Relaxed structures: RbMgHBr2

One point defect at a time was put into RbMgHBr2: Mg vacancy; Br vacancy; H interstitial. The perfect cell has 30 atoms. Its lattice was held, and the atoms relaxed.

A neutral Mg vacancy in RbMgHBr2 (Pmmm), 30-atom cell, relaxed in PBEsol (GPAW):
29
Lattice="-3.8536 8.0339 -0.1516 -4.1575 -4.017 7.5685 3.5497 4.017 7.8718" pbc="T T T"
Br -2.027 3.981 1.791
Rb -0.109 1.889 3.471
Rb -4.088 5.96 3.632
Br -5.905 3.724 5.464
Br -2.018 0.255 5.554
Br 1.534 3.835 5.727
Br -2.162 4.112 5.678
Br -2.239 7.827 5.812
H -4.228 -2.157 7.338
Mg -2.237 2.052 7.418
Mg -6.103 2.033 7.456
Mg -1.788 5.907 7.522
H -4.128 1.902 7.614
H -0.341 1.978 7.694
Mg 1.569 2.033 7.687
H -0.382 9.928 7.666
H -0.069 5.995 7.839
Mg 1.741 5.966 7.785
Br -2.124 -0.059 9.314
Br -2.383 4.112 9.334
H -0.554 -0.062 9.384
Br -6.157 3.812 9.406
Br -2.518 7.878 9.393
Br 1.425 3.825 9.645
Rb -4.222 1.961 11.236
Rb -0.469 5.904 11.442
Rb -4.399 5.836 11.526
Rb -0.361 1.971 12.27
Br -2.568 3.978 13.445

A neutral Br vacancy in RbMgHBr2 (Pmmm), 30-atom cell, spin-polarized, relaxed in PBEsol (GPAW):
{"group": "C2", "cell": {"a": 11.137, "b": 15.452, "c": 8.912, "beta": 110.52}, "sites": [["Br", "2b", 0, 0.2084, 0.5], ["Br", "2b", 0, 0.454, 0.5], ["Br", "2b", 0, 0.708, 0.5], ["Br", "4c", 0.1664, 0.7126, 0.1698], ["Br", "4c", 0.1665, 0.2105, 0.1661], ["Br", "4c", 0.1672, 0.9557, 0.1659], ["Br", "4c", 0.1678, 0.4562, 0.1678], ["H", "4c", 0.0827, 0.3333, 0.8338], ["H", "4c", 0.0855, 0.8366, 0.8292], ["H", "4c", 0.2479, 0.8369, 0.5046], ["Mg", "4c", 0.0804, 0.835, 0.3391], ["Mg", "4c", 0.0835, 0.3328, 0.332], ["Mg", "4c", 0.2498, 0.3331, 0.9989], ["Rb", "4c", 0.083, 0.0809, 0.832], ["Rb", "4c", 0.0832, 0.5838, 0.8344], ["Rb", "4c", 0.2488, 0.0796, 0.4991]]}

A neutral H interstitial in RbMgHBr2 (Pmmm), 30-atom cell, relaxed in PBEsol (GPAW):
31
Lattice="-3.8536 8.0339 -0.1516 -4.1575 -4.017 7.5685 3.5497 4.017 7.8718" pbc="T T T"
Br -1.991 4.024 1.826
Rb -4.014 6.042 3.759
Rb -0.157 2.015 3.915
Br -6.053 3.962 5.58
Br -2.204 0.061 5.731
Br -2.154 4.054 5.792
Br -2.131 8.013 5.776
Br 1.687 4.01 5.894
H -4.522 6.058 7.33
H -4.325 -2.001 7.473
Mg -6.091 1.996 7.481
Mg -2.586 -2.027 7.615
H -4.166 2.014 7.588
Mg -2.231 2.009 7.644
H -0.295 2.004 7.7
Mg -1.874 6.046 7.673
H -0.304 10.042 7.72
Mg 1.63 2.022 7.808
H -3.791 5.99 7.809
H -0.136 6.016 7.816
Mg 1.623 6.025 7.796
Br -6.184 4.038 9.361
Br -2.308 -0.037 9.497
Br -2.259 3.956 9.558
Br -2.262 8.09 9.556
Br 1.572 4.022 9.692
Rb -4.305 2.002 11.373
Rb -4.301 6.009 11.378
Rb -0.45 1.996 11.583
Rb -0.462 6.038 11.576
Br -2.484 4.011 13.469
